Relaxed structures: I-42d CdGeAs2(101) on P63/mmc WSe2(0001)

2 cells of CdGeAs2(101) on 8 of WSe2(0001), with [010] along [1-100]; the film is strained by +3.5% and −4.1% in the plane and +0.9% along its normal. The learned potential PET-MAD placed the film on the substrate, for up to three pairs of terminations. DFT then relaxed up to 6 Å on each side of the interface, with the rest of the substrate held and the rest of the film rigid, and the same atoms of each slab alone.

The interface (40 As, 20 Cd, 20 Ge, 64 Se and 32 W atoms), relaxed in r2SCAN+rVV10:
176
Lattice="0 5.7146 0 -13.1973 0 0 0 0 67.2" pbc="T T F"
Se -11.541 0.946 7.386
Se -8.242 0.946 7.386
Se -4.942 0.946 7.386
Se -1.643 0.946 7.386
Se -13.191 3.803 7.386
Se -9.892 3.803 7.386
Se -6.592 3.803 7.386
Se -3.293 3.803 7.386
W -13.194 1.898 9.049
W -9.894 1.898 9.049
W -6.595 1.898 9.049
W -3.296 1.898 9.049
W -11.544 4.755 9.049
W -8.245 4.755 9.049
W -4.945 4.755 9.049
W -1.646 4.755 9.049
Se -11.544 0.945 10.71
Se -8.245 0.945 10.71
Se -4.945 0.945 10.71
Se -1.646 0.945 10.71
Se -13.193 3.803 10.71
Se -9.894 3.803 10.71
Se -6.595 3.803 10.71
Se -3.296 3.803 10.71
Se -9.898 1.905 14.026
Se -6.599 1.905 14.026
Se -3.299 1.905 14.026
Se 0 1.905 14.026
Se -11.548 4.762 14.026
Se -8.248 4.762 14.026
Se -4.949 4.762 14.026
Se -1.65 4.762 14.026
W -11.548 0.952 15.692
W -8.248 0.952 15.692
W -4.949 0.952 15.692
W -1.65 0.952 15.692
W -9.898 3.81 15.692
W -6.599 3.81 15.692
W -3.299 3.81 15.692
W 0 3.81 15.692
Se -9.898 1.905 17.358
Se -6.599 1.905 17.358
Se -3.299 1.905 17.358
Se 0 1.905 17.358
Se -11.548 4.762 17.358
Se -8.248 4.762 17.358
Se -4.949 4.762 17.358
Se -1.65 4.762 17.358
Se -11.548 0.952 20.567
Se -8.248 0.952 20.567
Se -4.949 0.952 20.567
Se -1.65 0.952 20.567
Se -9.898 3.81 20.567
Se -6.599 3.81 20.567
Se -3.299 3.81 20.567
Se 0 3.81 20.567
W -9.898 1.905 22.234
W -6.599 1.905 22.234
W -3.299 1.905 22.234
W 0 1.905 22.234
W -11.548 4.762 22.234
W -8.248 4.762 22.234
W -4.949 4.762 22.234
W -1.65 4.762 22.234
Se -11.548 0.952 23.9
Se -8.248 0.952 23.9
Se -4.949 0.952 23.9
Se -1.65 0.952 23.9
Se -9.898 3.81 23.9
Se -6.599 3.81 23.9
Se -3.299 3.81 23.9
Se 0 3.81 23.9
Se -4.962 4.768 27.149
Se -9.941 1.903 27.173
Se -6.627 1.908 27.155
Se -3.312 1.899 27.177
Se -0.026 1.903 27.197
Se -11.586 4.764 27.186
Se -8.29 4.767 27.151
Se -1.66 4.765 27.182
W -8.285 0.952 28.823
W -4.976 0.951 28.827
W -9.929 3.809 28.833
W -6.626 3.833 28.806
W -3.319 3.813 28.827
W -11.575 0.949 28.86
W -1.671 0.944 28.858
W -0.027 3.808 28.863
Se -9.913 1.909 30.511
Se -6.636 1.936 30.459
Se -3.339 1.909 30.505
Se -0.025 1.9 30.531
Se -11.566 4.756 30.524
Se -8.278 4.763 30.488
Se -4.97 4.758 30.483
Se -1.683 4.755 30.526
As -6.475 0.196 33.163
Cd -4.793 2.064 33.377
Cd -8.359 1.701 34.201
As -10.667 0.446 34.49
As -3.589 3.864 34.71
Ge -5.724 4.986 35.248
As -1.254 0.776 35.445
Ge -12.3 1.804 35.638
As -7.748 3.657 35.823
Ge -3.091 2.158 36.426
Ge -9.722 4.946 36.424
As -5.048 0.78 37.032
As -11.716 3.632 37.015
Cd -0.646 5.103 37.684
Cd -7.167 2.097 37.837
As -9.185 0.536 38.427
As -2.539 3.425 38.438
Cd -11.169 2.125 39.089
Cd -4.571 4.982 39.089
As -0.035 0.708 39.928
As -6.633 3.565 39.928
Ge -1.979 2.119 40.428
Ge -8.578 4.977 40.428
As -3.964 0.836 41.105
As -10.563 3.693 41.105
Ge -5.966 2.117 41.763
Ge -12.565 4.974 41.763
As -7.914 0.719 42.261
As -1.315 3.576 42.261
Cd -9.992 2.107 43.114
Cd -3.393 4.964 43.114
As -12.033 0.566 43.758
As -5.434 3.423 43.758
Cd -0.858 2.125 44.407
Cd -7.457 4.982 44.407
As -2.921 0.708 45.246
As -9.519 3.565 45.246
Ge -4.865 2.119 45.746
Ge -11.464 4.977 45.746
As -6.85 0.836 46.423
As -0.251 3.693 46.423
Ge -8.852 2.117 47.081
Ge -2.254 4.974 47.081
As -10.8 0.719 47.58
As -4.201 3.576 47.58
Cd -12.878 2.107 48.433
Cd -6.279 4.964 48.433
As -1.722 0.566 49.076
As -8.32 3.423 49.076
Cd -3.744 2.125 49.725
Cd -10.343 4.982 49.725
As -5.807 0.708 50.564
As -12.405 3.565 50.564
Ge -7.751 2.119 51.065
Ge -1.153 4.977 51.065
As -9.736 0.836 51.741
As -3.137 3.693 51.741
Ge -11.738 2.117 52.4
Ge -5.14 4.974 52.4
As -0.489 0.719 52.898
As -7.087 3.576 52.898
Cd -2.566 2.107 53.751
Cd -9.165 4.964 53.751
As -4.587 0.564 54.387
As -11.168 3.4 54.404
Cd -0.009 4.953 54.998
Cd -6.478 2.248 55.129
As -8.607 0.784 55.784
As -2.095 3.606 55.838
Ge -10.612 2.074 56.407
Ge -4.048 5.026 56.413
As -12.607 0.805 57.01
Ge -8.045 4.663 57.163
As -5.899 3.645 57.365
Ge -1.403 2.154 57.693
As -3.521 0.972 58.178
As -9.68 3.317 58.316
Cd -12.025 4.509 58.605
Cd -2.191 4.912 59.398
As -0.625 3.013 59.84

The strained slab of I-42d CdGeAs2(101) alone (40 As, 20 Cd and 20 Ge atoms), relaxed in r2SCAN+rVV10:
80
Lattice="0 5.7146 0 -13.1973 0 0 0 0 40.32" pbc="T T F"
As -6.509 0.142 6.727
Cd -4.94 2.041 7.175
Cd -8.307 1.635 7.962
As -10.656 0.444 8.276
As -3.632 3.825 8.408
Ge -5.756 5 8.885
As -1.256 0.781 9.223
Ge -12.294 1.789 9.431
As -7.74 3.649 9.551
Ge -3.122 2.154 10.165
Ge -9.718 4.928 10.184
As -5.066 0.739 10.733
As -11.726 3.638 10.777
Cd -0.669 5.09 11.441
Cd -7.148 2.091 11.571
As -9.182 0.537 12.174
As -2.564 3.414 12.183
Cd -11.186 2.116 12.832
Cd -4.587 4.973 12.832
As -0.052 0.698 13.671
As -6.65 3.556 13.671
Ge -1.996 2.11 14.171
Ge -8.595 4.967 14.171
As -3.981 0.826 14.848
As -10.579 3.684 14.848
Ge -5.983 2.108 15.506
Ge -12.582 4.965 15.506
As -7.931 0.709 16.005
As -1.332 3.567 16.005
Cd -10.008 2.097 16.858
Cd -3.41 4.955 16.858
As -12.05 0.557 17.501
As -5.451 3.414 17.501
Cd -0.875 2.116 18.15
Cd -7.473 4.973 18.15
As -2.937 0.698 18.989
As -9.536 3.556 18.989
Ge -4.882 2.11 19.489
Ge -11.481 4.967 19.489
As -6.867 0.826 20.166
As -0.268 3.684 20.166
Ge -8.869 2.108 20.825
Ge -2.27 4.965 20.825
As -10.817 0.709 21.323
As -4.218 3.567 21.323
Cd -12.894 2.097 22.176
Cd -6.296 4.955 22.176
As -1.738 0.557 22.82
As -8.337 3.414 22.82
Cd -3.761 2.116 23.469
Cd -10.359 4.973 23.469
As -5.823 0.698 24.308
As -12.422 3.556 24.308
Ge -7.768 2.11 24.808
Ge -1.169 4.967 24.808
As -9.753 0.826 25.485
As -3.154 3.684 25.485
Ge -11.755 2.108 26.143
Ge -5.156 4.965 26.143
As -0.505 0.709 26.641
As -7.104 3.567 26.641
Cd -2.583 2.097 27.494
Cd -9.182 4.955 27.494
As -4.604 0.554 28.13
As -11.185 3.39 28.147
Cd -0.025 4.944 28.741
Cd -6.494 2.238 28.872
As -8.624 0.775 29.527
As -2.112 3.597 29.581
Ge -10.629 2.065 30.15
Ge -4.064 5.017 30.156
As -12.624 0.795 30.753
Ge -8.062 4.654 30.906
As -5.916 3.636 31.108
Ge -1.42 2.145 31.436
As -3.538 0.962 31.921
As -9.697 3.308 32.059
Cd -12.042 4.5 32.349
Cd -2.208 4.903 33.142
As -0.641 3.003 33.583
